Relaxed structures from a DFT study of an O vacancy near the interface of amorphous HfO2 on amorphous InGaZnO4

They can include metastable forms and reference structures, such as a clean host or a free molecule. Learned potentials proposed many of the starting structures, and made any amorphous part.

A reaction's end (Ga20H2Hf40In20O159Zn20, charge +2), relaxed in r2SCAN:
261
Lattice="11 0 0 0 11 0 0 0 26.3517" pbc="T T T"
O 7.905 1.012 0.069
O 6.08 8.385 0.085
In 1.749 9.311 0.228
O 4.378 5.704 0.449
O 5.206 0.074 0.463
Ga 0.89 4.348 0.72
O 3.463 8.27 0.681
O 10.366 5.57 0.817
In 9.532 2.173 0.909
Zn 5.266 2.007 1.01
O 0.257 7.939 1.108
O 7.631 9.763 1.541
Zn 7.016 7.518 1.587
O 7.198 5.441 1.686
In 4.87 9.578 1.836
O 0.774 10.286 1.838
In 1.903 1.051 1.899
In 9.717 9.571 1.854
O 0.802 2.868 1.993
O 1.851 5.392 1.982
Zn 7.301 0.585 2.097
O 3.685 2.168 2.182
Ga 9.021 5.515 2.199
In 3.66 6.61 2.216
O 8.831 7.462 2.271
O 6.662 2.415 2.366
Ga 0.691 6.801 2.5
O 9.297 0.827 2.617
O 9.246 3.666 2.621
O 5.39 7.755 2.759
O 3.232 10.479 2.811
Zn 2.953 3.781 2.87
Zn 6.213 4.205 2.875
O 2.026 7.841 3.163
O 4.531 4.886 3.443
O 5.865 10.863 3.415
O 10.475 5.94 3.616
Ga 1.658 9.642 3.555
Zn 4.27 0.974 3.7
In 0.125 3.865 3.779
Zn 8.189 2.476 3.877
O 10.375 9.286 3.915
O 1.242 0.664 4.051
O 7.67 6.004 4.487
In 9.159 7.607 4.511
In 10.217 0.382 4.557
O 2.016 4.032 4.574
In 5.844 7.197 4.713
O 3.755 6.858 4.945
Ga 6.858 10.386 4.86
O 6.788 3.271 5.045
O 7.329 8.661 4.983
O 10.146 2.664 5.138
O 8.197 0.689 5.204
O 3.783 1.802 5.375
O 2.191 9.526 5.393
In 3.693 4.827 5.492
Ga 7.28 4.835 5.849
In 2.076 0.652 6.022
Zn 5.484 2.157 6.068
Ga 3.091 8.094 6.083
O 6.015 0.125 6.346
O 5.654 5.601 6.346
O 0.036 10.733 6.424
O 9.943 7.528 6.47
O 4.809 8.57 6.727
Zn 0.421 8.801 6.726
Ga 10.595 3.109 6.876
Ga 7.786 0.976 7.072
O 0.104 4.816 7.322
O 8.38 4.906 7.305
O 1.872 7.508 7.301
O 1.025 1.989 7.457
O 3.243 4.443 7.537
Ga 4.919 10.22 7.535
Ga 9.767 6.121 7.605
Zn 5.731 7.092 7.646
O 9.22 2.164 7.733
O 3.205 10.893 7.741
O 6.491 2.219 7.759
Zn 1.72 5.725 7.955
O 8.53 10.557 7.969
In 10.466 0.386 8.323
Zn 2.353 2.787 8.53
O 7.318 7.332 8.673
O 0.652 9.559 8.785
In 7.758 3.535 8.863
Ga 4.393 4.688 9.064
O 4.572 6.59 9.125
O 5.837 10.48 9.098
Ga 2.378 10.166 9.249
O 10.385 6.707 9.326
In 7.658 9.261 9.285
Zn 5.654 1.474 9.502
O 4.041 2.848 9.513
O 6.146 4.592 9.796
O 9.4 4.145 9.938
O 2.417 5.668 9.883
Ga 10.95 8.38 10.031
O 3.667 9.07 9.979
O 1.962 0.52 10.349
O 10.108 0.821 10.294
O 1.431 3.119 10.345
O 7.382 2.077 10.439
Ga 3.224 7.307 10.424
In 6.34 6.644 10.5
O 9.317 8.979 10.615
Ga 9.702 5.732 10.777
In 10.5 2.787 10.96
O 1.43 7.959 11.078
O 6.523 8.797 11.085
Ga 5 9.95 11.077
O 4.925 0.818 11.236
In 3.18 1.95 11.338
Ga 1.746 4.707 11.261
O 8.164 6.293 11.546
In 8.496 0.737 11.715
Zn 0.675 0.331 11.791
O 4.482 6.726 11.767
Zn 6.482 3.01 11.877
O 0.034 4.998 11.916
O 3.104 3.979 12.281
In 8.517 8.286 12.504
O 10.268 1.682 12.706
O 0.117 9.789 12.684
Ga 4.296 5.26 12.844
O 4.342 9.507 12.782
Ga 0.976 8.194 12.938
O 2.256 1.061 13.049
O 5.912 4.376 13.026
O 7.247 1.747 13.108
O 8.234 10.288 13.154
O 10.332 7.274 13.269
O 1.929 6.582 13.422
H 10.898 2.898 13.597
Zn 7.495 5.546 13.609
Zn 5.502 8.307 13.628
O 7.107 7.421 13.745
H 8.994 4.733 13.83
Zn 3.116 10.344 13.918
O 0.539 3.476 14.117
Hf 0.195 5.571 14.09
Zn 10.021 10.448 14.096
O 4.174 5.616 14.66
O 1.866 8.853 14.682
Hf 7.291 0.958 14.868
Hf 1.871 1.855 14.885
Hf 2.934 7.181 15.273
O 0.431 0.071 15.361
O 5.67 2.144 15.5
O 4.677 8.226 15.455
O 3.102 0.361 15.604
Hf 5.115 4.071 15.613
O 6.953 4.956 15.558
O 8.794 10.829 15.637
O 8.639 2.408 15.675
O 1.541 5.701 15.75
O 3.105 3.156 15.822
O 10.045 5.871 15.771
O 5.97 10.64 15.76
Hf 8.748 4.377 16.125
O 0.743 2.159 16.503
Hf 9.988 1.13 16.618
Hf 1.075 9.616 16.734
Hf 4.664 0.852 16.849
Hf 5.976 8.914 16.91
O 7.532 7.668 16.958
O 2.3 7.867 17.138
O 10.646 8.149 17.094
Hf 0.431 6.265 17.365
O 10.825 4.211 17.521
O 5.232 4.392 17.528
Hf 1.858 3.344 17.688
O 10.374 10.546 17.854
O 8.177 4.613 17.964
O 5.091 7.498 18.092
O 6.05 1.526 18.16
O 3.491 2.103 18.244
Hf 8.919 8.627 18.225
O 4.769 10.152 18.169
O 2.125 10.377 18.209
Hf 6.663 6.072 18.278
O 9.342 1.877 18.383
O 7.436 9.975 18.393
O 2.011 5.232 18.53
Hf 3.434 8.547 19.012
O 1.069 2.244 19.138
Hf 5.257 3.191 19.283
Hf 9.909 3.691 19.297
O 10.524 6.111 19.274
O 8.056 7.133 19.352
Hf 9.853 0.381 19.741
O 1.593 7.854 19.712
Hf 6.377 0.279 19.807
Hf 2.583 0.831 19.767
O 5.808 5.272 19.851
O 9.929 9.08 19.956
O 6.859 2.497 20.322
O 4.601 1.271 20.398
Hf 1.354 5.86 20.38
O 8.618 4.657 20.461
O 3.09 9.944 20.542
O 0.63 0.123 20.661
O 4.185 7.594 20.655
O 8.168 0.078 20.786
O 9.773 2.159 20.829
O 4.094 3.799 20.812
O 0.354 4.171 20.817
Hf 9.235 6.515 20.967
Hf 0.709 9.101 21.132
O 6.026 9.893 21.418
O 2.34 1.941 21.502
Hf 4.641 5.716 21.633
O 0.114 7.035 21.749
Hf 0.463 2.337 21.907
Hf 7.601 3.582 21.865
O 8.004 7.77 21.925
O 2.513 5.927 21.996
O 6.494 5.203 22.328
Hf 4.197 9.194 22.252
Hf 4.171 2.326 22.383
Hf 7.933 9.728 22.39
O 2.099 8.682 22.578
O 10.104 9.56 22.558
O 4.075 0.191 22.843
O 8.91 5.459 22.826
O 6.198 2.441 22.946
O 5.096 7.373 23.08
O 4.149 4.289 23.233
O 8.762 2.849 23.358
O 0.595 0.847 23.456
Hf 1.546 6.96 23.488
O 0.466 3.439 23.565
Hf 7.239 6.7 23.589
O 8.523 0.083 23.986
O 7.25 8.758 24.093
O 3.309 2.099 24.329
Hf 9.713 4.399 24.43
Hf 10.404 10.442 24.396
O 3.954 9.233 24.507
O 6.137 0.294 24.575
Hf 7.326 1.978 24.634
O 0.083 6.034 24.571
O 2.953 6.332 24.714
Hf 4.143 0.206 24.878
O 5.891 5.829 24.909
O 0.622 8.629 24.874
Hf 1.23 2.04 25.023
Hf 4.016 4.336 25.207
O 8.514 6.328 25.213
Hf 4.584 7.409 25.35
O 8.263 3.585 25.701
O 5.596 3.069 25.758
Hf 7.274 10.007 25.793
O 10.811 0.78 25.934
O 10.774 3.298 25.941
Hf 10.165 7.28 25.87
O 9.307 9.242 25.905
O 2.275 3.684 26.02
O 2.394 0.374 26.106
Zn 6.839 4.799 26.267

A reaction's end (Ga20H2Hf40In20O159Zn20, charge +2), relaxed in r2SCAN:
261
Lattice="11 0 0 0 11 0 0 0 26.3517" pbc="T T T"
O 7.905 1.039 0.043
O 6.085 8.408 0.092
In 1.742 9.347 0.229
O 4.393 5.724 0.442
O 5.21 0.097 0.469
Ga 0.897 4.369 0.727
O 3.455 8.292 0.678
In 9.531 2.189 0.89
O 10.404 5.628 0.875
Zn 5.262 2.036 0.995
O 0.232 7.995 1.127
O 7.655 9.789 1.535
Zn 7.011 7.53 1.592
O 7.206 5.456 1.686
In 4.863 9.591 1.831
In 1.916 1.071 1.922
In 9.724 9.585 1.87
O 0.774 10.321 1.859
O 0.819 2.885 2.005
O 1.863 5.403 2.001
Zn 7.29 0.604 2.074
O 3.7 2.182 2.206
Ga 9.024 5.541 2.22
In 3.659 6.624 2.204
O 6.673 2.442 2.33
O 8.813 7.482 2.318
Ga 0.678 6.811 2.488
O 9.265 3.696 2.621
O 9.277 0.89 2.655
O 5.381 7.769 2.777
O 3.236 10.483 2.841
Zn 2.963 3.801 2.889
Zn 6.21 4.219 2.866
O 2.019 7.851 3.163
O 5.88 10.88 3.414
O 4.542 4.903 3.468
O 10.484 5.963 3.648
Ga 1.656 9.646 3.577
Zn 4.274 0.976 3.717
Zn 8.202 2.471 3.828
In 0.131 3.884 3.787
O 10.365 9.312 3.944
O 1.252 0.653 4.093
O 7.677 6.003 4.528
In 9.152 7.62 4.532
In 10.225 0.399 4.597
O 2.022 4.017 4.601
In 5.825 7.171 4.726
Ga 6.868 10.382 4.856
O 6.821 3.258 5.017
O 3.729 6.826 4.992
O 7.309 8.65 5.012
O 8.214 0.662 5.249
O 10.18 2.672 5.166
O 3.785 1.788 5.403
O 2.148 9.493 5.439
In 3.694 4.793 5.539
Ga 7.293 4.805 5.865
Zn 5.51 2.147 6.04
In 2.073 0.645 6.067
Ga 3.063 8.059 6.125
O 6.016 0.107 6.344
O 5.661 5.559 6.363
O 9.943 7.547 6.502
O 0.021 10.776 6.504
Zn 0.414 8.84 6.747
O 4.798 8.515 6.754
Ga 10.631 3.097 6.9
Ga 7.801 0.969 7.096
O 8.389 4.896 7.345
O 0.114 4.804 7.382
O 1.857 7.509 7.382
O 1.035 1.98 7.541
Ga 4.921 10.183 7.511
O 3.251 4.42 7.604
Ga 9.781 6.119 7.605
O 6.519 2.248 7.711
Zn 5.72 7.032 7.678
O 9.254 2.173 7.779
O 3.208 10.859 7.767
Zn 1.751 5.706 8.007
O 8.554 10.62 8.099
In 10.486 0.442 8.454
Zn 2.334 2.772 8.635
O 7.329 7.264 8.702
O 0.644 9.568 8.836
In 7.818 3.511 8.88
O 5.85 10.441 9.054
Ga 4.392 4.625 9.178
O 4.611 6.508 9.177
In 7.653 9.207 9.264
Ga 2.405 10.102 9.267
Zn 5.571 1.421 9.422
O 10.36 6.633 9.363
O 4.043 2.775 9.533
O 2.427 5.611 9.949
O 6.183 4.537 9.972
Ga 10.986 8.3 10.021
O 3.693 8.999 9.981
O 7.226 2.054 10.313
O 9.262 3.987 10.309
O 1.992 0.407 10.441
O 10.077 0.913 10.49
O 1.448 2.988 10.521
Ga 3.256 7.248 10.471
In 6.378 6.643 10.566
O 9.358 8.953 10.57
Ga 9.708 5.679 10.837
O 1.465 7.97 11.115
O 6.543 8.786 11.065
Ga 4.997 9.878 11.096
O 4.967 0.724 11.213
In 3.242 1.844 11.444
In 10.572 2.798 11.407
Ga 1.845 4.597 11.358
In 8.196 0.727 11.502
Zn 0.614 0.117 11.706
O 8.224 6.329 11.699
Zn 6.561 3.285 11.75
O 4.549 6.758 11.8
O 0.098 5.017 11.895
O 3.419 3.965 12.097
In 8.824 8.418 12.553
O 10.964 9.668 12.728
O 4.404 9.514 12.838
Ga 4.289 5.335 12.926
O 7.382 2.002 13.012
Ga 1.073 8.174 12.987
O 8.121 10.431 13.037
O 10.666 1.487 13.054
O 6.032 4.589 13.073
O 2.478 0.945 13.208
O 10.505 7.16 13.27
O 2.224 6.518 13.4
Zn 7.466 5.918 13.587
O 1.156 3.695 13.676
H 9.159 4.013 13.651
Zn 5.723 8.542 13.704
H 9.619 3.426 13.764
O 7.378 7.768 13.864
Zn 9.993 10.728 13.994
Hf 0.533 5.529 14.086
Zn 3.266 10.332 14.102
Hf 1.297 1.922 14.514
O 1.905 8.738 14.633
Hf 7.184 0.943 14.708
O 4.32 5.501 14.79
O 5.437 2.218 15.205
O 7.57 4.91 15.248
Hf 3.121 7.173 15.33
Hf 5.733 4.175 15.373
O 4.83 8.203 15.448
O 0.417 0.164 15.469
O 8.69 10.785 15.479
O 10.244 5.677 15.656
O 5.84 10.764 15.734
O 8.241 2.288 15.788
O 1.739 5.663 15.826
O 2.696 2.444 15.918
O 10.882 2.655 15.931
O 3.069 10.71 15.993
Hf 9.165 4.102 16.286
Hf 9.791 1.041 16.589
Hf 4.391 1.118 16.636
Hf 1.276 9.685 16.699
O 7.537 7.745 16.943
O 10.74 8.129 17.045
Hf 6.003 9.073 16.988
O 2.406 7.87 17.14
O 5.578 4.433 17.318
Hf 0.56 6.307 17.38
Hf 1.728 3.261 17.544
O 10.881 4.279 17.668
O 10.301 10.515 17.828
O 8.311 4.655 17.945
O 5.862 1.539 18.02
O 5.147 7.539 18.082
Hf 9.007 8.657 18.142
Hf 6.747 6.143 18.248
O 9.286 1.94 18.336
O 3.458 2.295 18.31
O 7.493 10.04 18.275
O 4.825 10.14 18.399
O 2.076 10.28 18.373
O 2.094 5.128 18.524
O 0.968 1.922 18.739
Hf 3.503 8.546 19.045
Hf 5.242 3.258 19.162
O 10.592 6.137 19.3
O 8.138 7.181 19.311
Hf 9.846 3.727 19.361
Hf 6.29 0.285 19.684
Hf 9.865 0.394 19.694
Hf 2.58 0.815 19.748
O 1.668 7.782 19.707
O 5.807 5.316 19.771
O 10.001 9.058 19.928
O 6.84 2.529 20.184
Hf 1.397 5.787 20.35
O 4.578 1.277 20.382
O 8.63 4.742 20.529
O 3.014 9.937 20.617
O 8.15 0.064 20.676
O 0.608 0.172 20.705
O 0.421 4.054 20.726
O 4.248 7.628 20.691
O 9.752 2.163 20.805
O 4.175 3.828 20.798
Hf 9.277 6.63 20.971
Hf 0.796 9.105 21.081
O 2.296 2.029 21.392
O 6.006 9.954 21.413
Hf 4.665 5.737 21.617
O 0.169 7.042 21.748
Hf 7.511 3.577 21.785
Hf 0.424 2.271 21.93
O 7.96 7.835 21.877
O 2.54 5.921 21.98
Hf 4.146 2.346 22.337
O 6.517 5.239 22.309
Hf 4.21 9.228 22.275
Hf 7.918 9.793 22.338
O 10.106 9.586 22.537
O 2.112 8.68 22.608
O 4.04 0.232 22.843
O 6.171 2.425 22.888
O 8.961 5.625 22.861
O 5.112 7.407 23.107
O 4.167 4.302 23.218
O 8.715 2.93 23.277
O 0.639 0.839 23.474
Hf 1.553 6.956 23.465
O 0.429 3.433 23.552
Hf 7.26 6.755 23.584
O 8.53 0.154 23.94
O 7.278 8.806 24.077
O 3.283 2.136 24.305
Hf 9.706 4.434 24.383
Hf 10.397 10.444 24.368
O 3.973 9.277 24.521
O 6.134 0.319 24.567
Hf 7.327 1.998 24.594
O 0.103 6.04 24.598
O 2.971 6.34 24.703
Hf 4.139 0.253 24.874
O 5.91 5.852 24.898
O 0.624 8.648 24.88
Hf 1.225 2.07 25.039
Hf 4.021 4.354 25.188
O 8.509 6.366 25.258
Hf 4.59 7.427 25.336
O 5.595 3.076 25.729
O 8.267 3.602 25.654
Hf 7.277 10.03 25.783
O 10.797 0.812 25.924
O 10.769 3.352 25.947
Hf 10.175 7.303 25.869
O 9.307 9.272 25.884
O 2.282 3.705 26.024
O 2.397 0.415 26.124
Zn 6.869 4.836 26.249

A reaction's end (Ga20H2Hf40In20O159Zn20, charge +2), relaxed in r2SCAN:
261
Lattice="11 0 0 0 11 0 0 0 26.3517" pbc="T T T"
O 7.888 1.039 0.033
O 6.057 8.412 0.09
In 1.72 9.35 0.225
O 4.368 5.719 0.437
O 5.186 0.1 0.462
Ga 0.88 4.353 0.734
O 3.428 8.289 0.669
In 9.522 2.179 0.882
O 10.394 5.62 0.875
Zn 5.228 2.039 0.99
O 0.211 7.99 1.126
O 7.628 9.786 1.531
Zn 6.963 7.498 1.58
O 7.177 5.438 1.662
In 4.842 9.581 1.817
In 9.699 9.589 1.846
In 1.895 1.062 1.924
O 0.753 10.316 1.854
Zn 7.259 0.607 2.05
O 0.775 2.86 2.001
O 1.833 5.378 2.022
O 3.673 2.175 2.216
Ga 8.994 5.518 2.191
In 3.62 6.612 2.187
O 6.642 2.445 2.317
O 8.776 7.459 2.281
Ga 0.642 6.797 2.486
O 9.252 0.883 2.637
O 9.236 3.681 2.613
Zn 6.167 4.221 2.843
O 5.334 7.753 2.778
O 3.215 10.46 2.84
Zn 2.962 3.798 2.919
O 1.992 7.831 3.157
O 5.848 10.879 3.385
O 4.522 4.91 3.493
O 10.44 5.944 3.639
Ga 1.641 9.625 3.578
Zn 4.236 0.955 3.72
Zn 8.166 2.45 3.803
In 0.101 3.869 3.784
O 10.31 9.295 3.914
O 1.24 0.603 4.104
O 7.592 5.973 4.501
In 9.074 7.608 4.472
In 10.198 0.374 4.571
O 1.991 3.969 4.614
In 5.734 7.117 4.729
Ga 6.832 10.339 4.81
O 6.801 3.196 5.024
O 3.648 6.762 5.041
O 7.234 8.602 4.987
O 10.172 2.621 5.148
O 8.181 0.607 5.217
O 3.735 1.755 5.413
O 2.099 9.427 5.46
In 3.614 4.743 5.619
Ga 7.235 4.769 5.833
Zn 5.473 2.099 6.015
In 2.039 0.597 6.091
Ga 3.002 7.996 6.182
O 5.972 0.054 6.3
O 5.595 5.475 6.384
O 9.921 7.521 6.407
O 10.987 10.738 6.479
Zn 0.385 8.802 6.705
O 4.752 8.439 6.772
Ga 10.601 3.023 6.892
Ga 7.76 0.897 7.059
O 0.125 4.733 7.319
O 8.373 4.864 7.282
Ga 9.815 6.051 7.44
O 1.797 7.447 7.444
Ga 4.907 10.123 7.484
O 0.988 1.918 7.601
O 9.197 2.101 7.734
O 6.465 2.165 7.695
O 3.162 4.38 7.713
Zn 5.615 6.93 7.716
O 3.196 10.793 7.766
O 8.516 10.53 8.043
Zn 1.689 5.666 8.174
In 10.429 0.369 8.42
Zn 2.25 2.724 8.745
O 7.243 7.188 8.704
In 7.722 3.47 8.797
O 0.652 9.567 8.835
O 5.839 10.382 9.018
O 4.513 6.438 9.238
O 10.421 6.625 9.185
In 7.625 9.129 9.226
Ga 4.297 4.552 9.304
Ga 2.42 10.059 9.288
Zn 5.556 1.343 9.412
O 4.013 2.672 9.564
O 6.138 4.486 9.998
Ga 10.996 8.269 9.979
O 3.672 8.937 10.049
O 9.3 3.938 10.059
O 2.376 5.489 10.184
O 7.222 2.03 10.293
O 2.038 0.382 10.461
O 9.995 0.795 10.46
Ga 9.583 5.674 10.515
O 9.35 8.849 10.526
In 6.342 6.612 10.592
Ga 3.199 7.175 10.558
O 1.438 2.96 10.655
O 1.423 7.935 11.123
O 6.557 8.764 11.062
O 5.05 0.635 11.242
In 10.468 2.698 11.237
Ga 4.985 9.793 11.155
In 8.048 0.598 11.462
In 3.322 1.77 11.48
O 8.238 6.288 11.545
Zn 0.602 0.1 11.653
Ga 1.861 4.465 11.692
O 10.895 5.076 11.749
Zn 6.595 3.257 11.753
O 4.56 6.737 11.861
O 3.603 3.876 12.119
H 10.262 4.881 12.517
In 8.815 8.364 12.528
O 10.979 9.682 12.716
Ga 4.481 5.255 12.92
O 4.444 9.444 12.903
O 10.762 1.536 12.968
O 7.419 1.942 12.985
Ga 1.066 8.191 13.015
O 8.168 10.354 13.027
O 6.206 4.555 13.131
O 2.578 0.99 13.28
O 10.497 7.207 13.395
O 1.23 3.882 13.485
O 2.12 6.564 13.456
Zn 7.889 5.696 13.596
H 9.498 4.718 13.686
Zn 5.757 8.372 13.715
O 7.394 7.546 13.753
Zn 10.015 10.803 13.935
Zn 3.336 10.34 14.148
Hf 0.434 5.618 14.278
Hf 1.315 2.048 14.429
Hf 7.206 1.032 14.749
O 1.913 8.797 14.666
O 4.321 5.522 14.756
O 5.483 2.291 15.208
Hf 3.115 7.192 15.32
O 0.496 0.308 15.436
Hf 5.749 4.256 15.418
O 8.765 10.919 15.448
O 7.518 5.09 15.471
O 4.829 8.218 15.46
O 5.871 10.819 15.748
O 8.277 2.41 15.773
O 10.914 2.841 15.803
O 2.706 2.533 15.865
O 1.743 5.663 15.9
O 10.243 5.89 15.891
O 3.123 10.753 16.031
Hf 9.166 4.23 16.316
Hf 9.87 1.176 16.547
Hf 4.401 1.202 16.61
Hf 1.281 9.76 16.675
O 7.534 7.816 16.931
Hf 5.991 9.121 16.998
O 2.42 7.894 17.137
O 10.79 8.226 17.094
O 5.521 4.461 17.358
Hf 1.757 3.343 17.517
Hf 0.619 6.416 17.498
O 10.911 4.309 17.703
O 10.313 10.601 17.763
O 5.855 1.564 18.018
O 8.313 4.66 18.013
O 5.154 7.558 18.086
Hf 9.007 8.71 18.114
Hf 6.751 6.176 18.242
O 9.304 1.994 18.306
O 3.466 2.338 18.282
O 7.504 10.098 18.27
O 2.08 10.283 18.372
O 4.841 10.138 18.452
O 0.993 1.935 18.646
O 2.132 5.159 18.583
Hf 3.498 8.557 19.038
Hf 5.234 3.288 19.164
O 10.59 6.141 19.335
O 8.161 7.213 19.287
Hf 9.847 3.759 19.365
Hf 9.847 0.419 19.649
Hf 6.278 0.307 19.684
Hf 2.569 0.841 19.715
O 1.64 7.775 19.673
O 5.833 5.347 19.784
O 10.006 9.128 19.89
O 6.831 2.542 20.178
O 4.558 1.304 20.372
Hf 1.4 5.781 20.4
O 8.644 4.76 20.573
O 2.981 9.95 20.612
O 8.142 0.084 20.669
O 0.594 0.208 20.672
O 0.428 4.055 20.745
O 4.228 7.645 20.693
O 9.752 2.172 20.779
O 4.168 3.86 20.798
Hf 9.266 6.651 20.981
Hf 0.794 9.136 21.054
O 2.283 2.044 21.37
O 5.991 9.979 21.417
Hf 4.664 5.762 21.622
Hf 7.481 3.591 21.774
O 0.161 7.066 21.752
Hf 0.409 2.259 21.92
O 7.932 7.853 21.863
O 2.541 5.956 22.012
Hf 4.124 2.361 22.328
O 6.508 5.255 22.323
Hf 4.187 9.247 22.269
Hf 7.901 9.812 22.321
O 10.097 9.597 22.518
O 2.091 8.711 22.601
O 4.022 0.247 22.836
O 6.151 2.429 22.885
O 8.958 5.676 22.887
O 5.095 7.427 23.108
O 8.7 2.945 23.249
O 4.152 4.313 23.216
O 0.635 0.832 23.466
O 0.41 3.423 23.549
Hf 1.526 6.997 23.48
Hf 7.251 6.774 23.593
O 8.522 0.174 23.922
O 7.278 8.82 24.075
O 3.263 2.146 24.299
Hf 9.698 4.431 24.368
Hf 10.382 10.446 24.352
O 3.951 9.289 24.515
O 6.12 0.318 24.561
Hf 7.32 1.993 24.573
O 0.084 6.046 24.6
O 2.942 6.353 24.71
Hf 4.123 0.264 24.869
O 5.888 5.867 24.894
O 0.606 8.65 24.874
Hf 1.209 2.07 25.034
Hf 3.998 4.356 25.184
O 8.477 6.377 25.284
Hf 4.565 7.433 25.325
O 8.253 3.597 25.629
O 5.571 3.08 25.726
Hf 7.258 10.03 25.781
O 10.781 0.81 25.911
O 10.751 3.352 25.941
Hf 10.151 7.3 25.872
O 9.294 9.282 25.881
O 2.265 3.699 26.029
O 2.381 0.418 26.122
Zn 6.848 4.822 26.223
